Relaxed point defects in CeZnZr3N6 (Cmc21)

Each is one defect in a periodic cell, named by the atoms that it adds and removes. Nearby atoms may have rearranged, and its site needn't be the most stable one. Unless it was free, the lattice is the bulk crystal's, which may come from another functional.

One N vacancy (Ce10N59Zn10Zr30, net moment 2.8 μB), relaxed in r2SCAN:
109
Lattice="-8.1946 -5.476 0 16.3891 0 0 0 0 15.6359" pbc="T T T"
Zn -1.7 -1.156 0.584
Zn 1.7 -1.156 0.584
Zn 4.919 -1.878 0.988
Zn 11.47 -1.878 0.988
Zn 8.195 -1.806 0.997
N -3.36 -3.279 1.6
N 3.36 -3.279 1.6
N 6.58 -3.218 1.575
N 9.809 -3.218 1.575
Zr -1.79 -4.794 2.135
Zr 1.79 -4.794 2.135
Zr -4.975 -4.624 2.135
Zr 4.975 -4.624 2.135
Zr 8.195 -4.633 2.154
N 1.595 -0.704 2.472
N 4.887 -0.654 2.497
N 11.502 -0.654 2.497
N 14.794 -0.704 2.472
N 8.195 -0.552 2.477
Ce 3.25 -2.105 3.792
Ce 13.139 -2.105 3.792
N -4.918 -3.658 4.049
N 4.918 -3.658 4.049
N -1.587 -3.645 3.958
N 1.587 -3.645 3.958
Ce 6.57 -2.088 3.96
Ce 9.819 -2.088 3.96
Ce 0 -1.949 4.028
N 8.195 -3.706 4.066
N 1.625 -0.67 5.375
N 8.195 -0.653 5.381
N 14.764 -0.67 5.375
N 4.933 -0.647 5.372
N 11.456 -0.647 5.372
Zr -4.901 -4.763 5.912
Zr 4.901 -4.763 5.912
Zr -1.637 -4.734 5.906
Zr 1.637 -4.734 5.906
Zr 8.195 -4.709 5.987
N -3.274 -3.34 6.724
N 0 -3.315 6.693
N 3.274 -3.34 6.724
N 6.559 -3.324 6.723
N 9.83 -3.324 6.723
Zr -1.649 -1.751 7.224
Zr 1.649 -1.751 7.224
Zr 4.918 -1.747 7.21
Zr 8.195 -1.714 7.238
Zr 11.471 -1.747 7.21
N 3.281 -0.487 7.748
N 13.108 -0.487 7.748
N 0 -0.494 7.764
N 6.554 -0.463 7.75
N 9.835 -0.463 7.75
Zn -3.285 -3.685 8.777
Zn 0 -3.671 8.775
Zn 3.285 -3.685 8.777
Zn 6.549 -3.665 8.787
Zn 9.841 -3.665 8.787
N -1.645 -2.305 9.384
N 1.645 -2.305 9.384
N 4.929 -2.292 9.383
N 8.195 -2.281 9.4
N 11.46 -2.292 9.383
Zr 0 -0.829 9.891
Zr 3.278 -0.842 9.897
Zr 6.551 -0.832 9.902
Zr 9.838 -0.832 9.902
Zr 13.111 -0.842 9.897
N -6.554 -4.868 10.317
N -3.28 -4.861 10.333
N 0 -4.851 10.328
N 3.28 -4.861 10.333
N 6.554 -4.868 10.317
Ce -1.657 -3.438 11.637
Ce 1.657 -3.438 11.637
Ce -4.934 -3.43 11.67
Ce 4.934 -3.43 11.67
Ce 8.195 -3.399 11.664
N 0 -1.878 11.818
N 3.278 -1.854 11.834
N 13.111 -1.854 11.834
N 6.554 -1.796 11.876
N 9.835 -1.796 11.876
N -6.556 -4.833 13.183
N -3.27 -4.847 13.243
N 0 -4.801 13.184
N 3.27 -4.847 13.243
N 6.556 -4.833 13.183
Zr 0 -0.728 13.607
Zr 6.531 -0.773 13.737
Zr 9.858 -0.773 13.737
Zr 3.296 -0.741 13.679
Zr 13.093 -0.741 13.679
N -1.651 -2.167 14.508
N 1.651 -2.167 14.508
N 4.945 -2.176 14.568
N 8.195 -2.173 14.57
N 11.445 -2.176 14.568
Zr 0 -3.732 14.866
Zr 6.569 -3.747 15.023
Zr 9.82 -3.747 15.023
Zr -3.264 -3.733 15.089
Zr 3.264 -3.733 15.089
N -4.979 -5.091 15.593
N 4.979 -5.091 15.593
N 8.195 -5.11 15.575
N -1.568 -4.906 15.629
N 1.568 -4.906 15.629
